Relaxed structures: Sr3BeN2O

Films of Sr3BeN2O with (110) faces were cut to different thicknesses. Each has the bulk's composition, and bare surfaces. Indices refer to the conventional cell of the ordered crystal (P4/mmm). The in-plane lattice was held at the bulk's, and all atoms relaxed.

Sr3BeN2O (P4/mmm), relaxed in HSE06:
{"group": "P4/mmm", "cell": {"a": 3.764, "c": 8.453}, "sites": [["Be", "1b", 0, 0, 0.5], ["N", "2g", 0, 0, 0.3181], ["O", "1c", 0.5, 0.5, 0], ["Sr", "1a", 0, 0, 0], ["Sr", "2h", 0.5, 0.5, 0.2899]]}

The (110) surface of Sr3BeN2O (P4/mmm), 5.3 Å film, relaxed in HSE06:
14
Lattice="8.4525 0 0 0 5.323 0 0 0 15.6432" pbc="T T F"
Be 4.226 2.662 6.428
Sr 0 2.662 6.462
Sr 2.389 0 6.578
Sr 6.063 0 6.578
N 2.679 2.662 6.554
N 5.774 2.662 6.554
O 0 0 6.731
O 0 2.662 8.912
N 2.679 0 9.09
N 5.774 0 9.09
Sr 2.389 2.662 9.065
Sr 6.063 2.662 9.065
Sr 0 0 9.182
Be 4.226 0 9.215

The (110) surface of Sr3BeN2O (P4/mmm), 5.3 Å film, relaxed in PBEsol:
14
Lattice="8.4103 0 0 0 5.2863 0 0 0 15.6432" pbc="T T F"
Sr 0 2.643 6.472
Be 4.205 2.643 6.458
Sr 2.38 0 6.577
Sr 6.03 0 6.577
N 2.649 2.643 6.577
N 5.761 2.643 6.577
O 0 0 6.74
O 0 2.643 8.903
N 2.649 0 9.066
N 5.761 0 9.066
Sr 2.38 2.643 9.066
Sr 6.03 2.643 9.066
Sr 0 0 9.171
Be 4.205 0 9.185

The (110) surface of Sr3BeN2O (P4/mmm), 5.3 Å film, relaxed in r2SCAN:
14
Lattice="8.4608 0 0 0 5.3327 0 0 0 15.6432" pbc="T T F"
Be 4.23 2.666 6.425
Sr 0 2.666 6.457
Sr 2.397 0 6.57
Sr 6.064 0 6.57
N 2.68 2.666 6.555
N 5.781 2.666 6.555
O 0 0 6.732
O 0 2.666 8.911
N 2.68 0 9.088
N 5.781 0 9.088
Sr 2.397 2.666 9.073
Sr 6.064 2.666 9.073
Sr 0 0 9.186
Be 4.23 0 9.218

The (110) surface of Sr3BeN2O (P4/mmm), 5.3 Å film, relaxed in r2SCAN+rVV10:
14
Lattice="8.4349 0 0 0 5.3129 0 0 0 15.6432" pbc="T T F"
Be 4.217 2.656 6.426
Sr 0 2.656 6.458
Sr 2.391 0 6.569
Sr 6.044 0 6.569
N 2.668 2.656 6.559
N 5.767 2.656 6.559
O 0 0 6.733
O 0 2.656 8.91
N 2.668 0 9.085
N 5.767 0 9.085
Sr 2.391 2.656 9.074
Sr 6.044 2.656 9.074
Sr 0 0 9.185
Be 4.217 0 9.217

The (110) surface of Sr3BeN2O (P4/mmm), 7.9 Å film, relaxed in HSE06:
21
Lattice="8.4525 0 0 0 5.323 0 0 0 18.2864" pbc="T T F"
Be 4.226 2.662 6.388
Sr 2.383 0 6.542
Sr 6.07 0 6.542
Sr 0 2.662 6.514
N 2.674 2.662 6.513
N 5.778 2.662 6.513
O 0 0 6.663
Sr 0 0 9.143
N 2.691 0 9.143
Be 4.226 0 9.143
N 5.761 0 9.143
O 0 2.662 9.143
Sr 2.468 2.662 9.143
Sr 5.985 2.662 9.143
O 0 0 11.623
Sr 2.383 0 11.744
Sr 6.07 0 11.744
Sr 0 2.662 11.772
N 2.674 2.662 11.773
N 5.778 2.662 11.773
Be 4.226 2.662 11.898

The (110) surface of Sr3BeN2O (P4/mmm), 7.9 Å film, relaxed in PBEsol:
21
Lattice="8.4103 0 0 0 5.2863 0 0 0 18.2864" pbc="T T F"
Be 4.205 2.643 6.42
Sr 0 2.643 6.536
N 2.645 2.643 6.541
N 5.765 2.643 6.541
Sr 2.375 0 6.556
Sr 6.035 0 6.556
O 0 0 6.678
Sr 0 0 9.143
N 2.661 0 9.143
Be 4.205 0 9.143
N 5.749 0 9.143
O 0 2.643 9.143
Sr 2.459 2.643 9.143
Sr 5.952 2.643 9.143
O 0 0 11.608
Sr 2.375 0 11.731
Sr 6.035 0 11.731
Sr 0 2.643 11.75
N 2.645 2.643 11.746
N 5.765 2.643 11.746
Be 4.205 2.643 11.866

The (110) surface of Sr3BeN2O (P4/mmm), 7.9 Å film, relaxed in r2SCAN:
21
Lattice="8.4608 0 0 0 5.3327 0 0 0 18.2864" pbc="T T F"
Be 4.23 2.666 6.383
Sr 2.391 0 6.532
Sr 6.07 0 6.532
Sr 0 2.666 6.511
N 2.675 2.666 6.514
N 5.785 2.666 6.514
O 0 0 6.661
Sr 0 0 9.143
N 2.692 0 9.143
Be 4.23 0 9.143
N 5.769 0 9.143
O 0 2.666 9.143
Sr 2.475 2.666 9.143
Sr 5.985 2.666 9.143
O 0 0 11.625
Sr 2.391 0 11.754
Sr 6.07 0 11.754
Sr 0 2.666 11.775
N 2.675 2.666 11.772
N 5.785 2.666 11.772
Be 4.23 2.666 11.903

The (110) surface of Sr3BeN2O (P4/mmm), 7.9 Å film, relaxed in r2SCAN+rVV10:
21
Lattice="8.4349 0 0 0 5.3129 0 0 0 18.2864" pbc="T T F"
Be 4.217 2.656 6.388
Sr 2.385 0 6.535
Sr 6.05 0 6.535
Sr 0 2.656 6.519
N 2.664 2.656 6.521
N 5.771 2.656 6.521
O 0 0 6.667
Sr 0 0 9.143
N 2.68 0 9.143
Be 4.217 0 9.143
N 5.755 0 9.143
O 0 2.656 9.143
Sr 2.469 2.656 9.143
Sr 5.966 2.656 9.143
O 0 0 11.619
Sr 2.385 0 11.751
Sr 6.05 0 11.751
Sr 0 2.656 11.768
N 2.664 2.656 11.765
N 5.771 2.656 11.765
Be 4.217 2.656 11.898

The (110) surface of Sr3BeN2O (P4/mmm), 10.6 Å film, relaxed in HSE06:
28
Lattice="8.4525 0 0 0 5.323 0 0 0 20.9295" pbc="T T F"
Be 4.226 2.662 6.378
Sr 2.378 0 6.534
Sr 6.074 0 6.534
Sr 0 2.662 6.516
N 2.675 2.662 6.506
N 5.777 2.662 6.506
O 0 0 6.706
N 2.691 0 9.105
Be 4.226 0 9.109
N 5.762 0 9.105
O 0 2.662 9.102
Sr 2.462 2.662 9.112
Sr 5.991 2.662 9.112
Sr 0 0 9.182
Sr 0 2.662 11.748
O 0 0 11.828
Sr 2.462 0 11.817
Sr 5.991 0 11.817
N 2.691 2.662 11.825
Be 4.226 2.662 11.82
N 5.762 2.662 11.825
O 0 2.662 14.224
Sr 0 0 14.414
N 2.675 0 14.423
N 5.777 0 14.423
Sr 2.378 2.662 14.396
Sr 6.074 2.662 14.396
Be 4.226 0 14.551

The (110) surface of Sr3BeN2O (P4/mmm), 10.6 Å film, relaxed in PBEsol:
28
Lattice="8.4103 0 0 0 5.2863 0 0 0 20.9295" pbc="T T F"
Be 4.205 2.643 6.422
Sr 0 2.643 6.546
N 2.646 2.643 6.545
N 5.764 2.643 6.545
Sr 2.37 0 6.554
Sr 6.04 0 6.554
O 0 0 6.732
N 2.66 0 9.11
Be 4.205 0 9.113
N 5.75 0 9.11
O 0 2.643 9.106
Sr 2.453 2.643 9.125
Sr 5.958 2.643 9.125
Sr 0 0 9.191
Sr 0 2.643 11.738
O 0 0 11.823
Sr 2.453 0 11.805
Sr 5.958 0 11.805
N 2.66 2.643 11.819
Be 4.205 2.643 11.816
N 5.75 2.643 11.819
O 0 2.643 14.198
Sr 0 0 14.383
N 2.646 0 14.384
N 5.764 0 14.384
Sr 2.37 2.643 14.375
Sr 6.04 2.643 14.375
Be 4.205 0 14.508

The (110) surface of Sr3BeN2O (P4/mmm), 10.6 Å film, relaxed in r2SCAN:
28
Lattice="8.4608 0 0 0 5.3327 0 0 0 20.9295" pbc="T T F"
Be 4.23 2.666 6.37
Sr 2.386 0 6.521
Sr 6.075 0 6.521
Sr 0 2.666 6.51
N 2.676 2.666 6.504
N 5.785 2.666 6.504
O 0 0 6.703
N 2.691 0 9.102
Be 4.23 0 9.106
N 5.77 0 9.102
O 0 2.666 9.099
Sr 2.469 2.666 9.111
Sr 5.991 2.666 9.111
Sr 0 0 9.182
Sr 0 2.666 11.748
O 0 0 11.83
Sr 2.469 0 11.818
Sr 5.991 0 11.818
N 2.691 2.666 11.827
Be 4.23 2.666 11.823
N 5.77 2.666 11.827
O 0 2.666 14.226
Sr 0 0 14.419
N 2.676 0 14.426
N 5.785 0 14.426
Sr 2.386 2.666 14.409
Sr 6.075 2.666 14.409
Be 4.23 0 14.56

The (110) surface of Sr3BeN2O (P4/mmm), 10.6 Å film, relaxed in r2SCAN+rVV10:
28
Lattice="8.4349 0 0 0 5.3129 0 0 0 20.9295" pbc="T T F"
Be 4.217 2.656 6.38
Sr 2.38 0 6.528
Sr 6.055 0 6.528
Sr 0 2.656 6.522
N 2.664 2.656 6.516
N 5.77 2.656 6.516
O 0 0 6.714
N 2.679 0 9.107
Be 4.217 0 9.111
N 5.756 0 9.107
O 0 2.656 9.104
Sr 2.463 2.656 9.117
Sr 5.972 2.656 9.117
Sr 0 0 9.188
Sr 0 2.656 11.741
O 0 0 11.825
Sr 2.463 0 11.813
Sr 5.972 0 11.813
N 2.679 2.656 11.822
Be 4.217 2.656 11.819
N 5.756 2.656 11.822
O 0 2.656 14.215
Sr 0 0 14.408
N 2.664 0 14.414
N 5.77 0 14.414
Sr 2.38 2.656 14.402
Sr 6.055 2.656 14.402
Be 4.217 0 14.55

The (110) surface of Sr3BeN2O (P4/mmm), 13.2 Å film, relaxed in HSE06:
35
Lattice="8.4525 0 0 0 5.323 0 0 0 23.5727" pbc="T T F"
Be 4.226 2.662 6.366
Sr 2.379 0 6.523
Sr 6.074 0 6.523
Sr 0 2.662 6.508
N 2.674 2.662 6.492
N 5.778 2.662 6.492
O 0 0 6.695
N 2.691 0 9.098
Be 4.226 0 9.1
N 5.762 0 9.098
O 0 2.662 9.124
Sr 2.459 2.662 9.105
Sr 5.994 2.662 9.105
Sr 0 0 9.173
O 0 0 11.786
Sr 2.455 0 11.786
Sr 5.998 0 11.786
Sr 0 2.662 11.786
N 2.689 2.662 11.786
Be 4.226 2.662 11.786
N 5.764 2.662 11.786
Sr 0 0 14.4
O 0 2.662 14.449
N 2.691 0 14.474
Be 4.226 0 14.473
N 5.762 0 14.474
Sr 2.459 2.662 14.468
Sr 5.994 2.662 14.468
O 0 0 16.878
Sr 2.379 0 17.049
Sr 6.074 0 17.049
Sr 0 2.662 17.064
N 2.674 2.662 17.08
N 5.778 2.662 17.08
Be 4.226 2.662 17.207

The (110) surface of Sr3BeN2O (P4/mmm), 13.2 Å film, relaxed in PBEsol:
35
Lattice="8.4103 0 0 0 5.2863 0 0 0 23.5727" pbc="T T F"
Be 4.205 2.643 6.417
Sr 0 2.643 6.548
N 2.645 2.643 6.539
N 5.765 2.643 6.539
Sr 2.371 0 6.553
Sr 6.04 0 6.553
O 0 0 6.729
N 2.661 0 9.114
Be 4.205 0 9.115
N 5.75 0 9.114
O 0 2.643 9.139
Sr 2.449 2.643 9.125
Sr 5.961 2.643 9.125
Sr 0 0 9.191
O 0 0 11.786
Sr 2.446 0 11.786
Sr 5.965 0 11.786
Sr 0 2.643 11.786
N 2.659 2.643 11.786
Be 4.205 2.643 11.786
N 5.752 2.643 11.786
Sr 0 0 14.381
O 0 2.643 14.434
Sr 2.449 2.643 14.448
Sr 5.961 2.643 14.448
N 2.661 0 14.459
Be 4.205 0 14.458
N 5.75 0 14.459
O 0 0 16.844
Sr 2.371 0 17.019
Sr 6.04 0 17.019
Sr 0 2.643 17.024
N 2.645 2.643 17.034
N 5.765 2.643 17.034
Be 4.205 2.643 17.156

The (110) surface of Sr3BeN2O (P4/mmm), 13.2 Å film, relaxed in r2SCAN:
35
Lattice="8.4608 0 0 0 5.3327 0 0 0 23.5727" pbc="T T F"
Be 4.23 2.666 6.355
Sr 2.386 0 6.508
Sr 6.074 0 6.508
Sr 0 2.666 6.501
N 2.675 2.666 6.487
N 5.786 2.666 6.487
O 0 0 6.69
N 2.691 0 9.093
Be 4.23 0 9.094
N 5.769 0 9.093
O 0 2.666 9.12
Sr 2.466 2.666 9.101
Sr 5.994 2.666 9.101
Sr 0 0 9.17
O 0 0 11.786
Sr 2.462 0 11.786
Sr 5.999 0 11.786
Sr 0 2.666 11.786
N 2.689 2.666 11.786
Be 4.23 2.666 11.786
N 5.772 2.666 11.786
Sr 0 0 14.403
N 2.691 0 14.48
Be 4.23 0 14.479
N 5.769 0 14.48
O 0 2.666 14.453
Sr 2.466 2.666 14.472
Sr 5.994 2.666 14.472
O 0 0 16.883
Sr 2.386 0 17.065
Sr 6.074 0 17.065
Sr 0 2.666 17.072
N 2.675 2.666 17.085
N 5.786 2.666 17.085
Be 4.23 2.666 17.218

The (110) surface of Sr3BeN2O (P4/mmm), 13.2 Å film, relaxed in r2SCAN+rVV10:
35
Lattice="8.4349 0 0 0 5.3129 0 0 0 23.5727" pbc="T T F"
Be 4.217 2.656 6.369
Sr 2.381 0 6.519
Sr 6.054 0 6.519
Sr 0 2.656 6.518
N 2.664 2.656 6.504
N 5.771 2.656 6.504
O 0 0 6.706
N 2.68 0 9.102
Be 4.217 0 9.103
N 5.755 0 9.102
O 0 2.656 9.131
Sr 2.46 2.656 9.11
Sr 5.975 2.656 9.11
Sr 0 0 9.181
O 0 0 11.786
Sr 2.456 0 11.786
Sr 5.979 0 11.786
Sr 0 2.656 11.786
N 2.678 2.656 11.786
Be 4.217 2.656 11.786
N 5.757 2.656 11.786
Sr 0 0 14.392
O 0 2.656 14.442
N 2.68 0 14.47
Be 4.217 0 14.47
N 5.755 0 14.47
Sr 2.46 2.656 14.463
Sr 5.975 2.656 14.463
O 0 0 16.866
Sr 2.381 0 17.054
Sr 6.054 0 17.054
Sr 0 2.656 17.054
N 2.664 2.656 17.069
N 5.771 2.656 17.069
Be 4.217 2.656 17.204
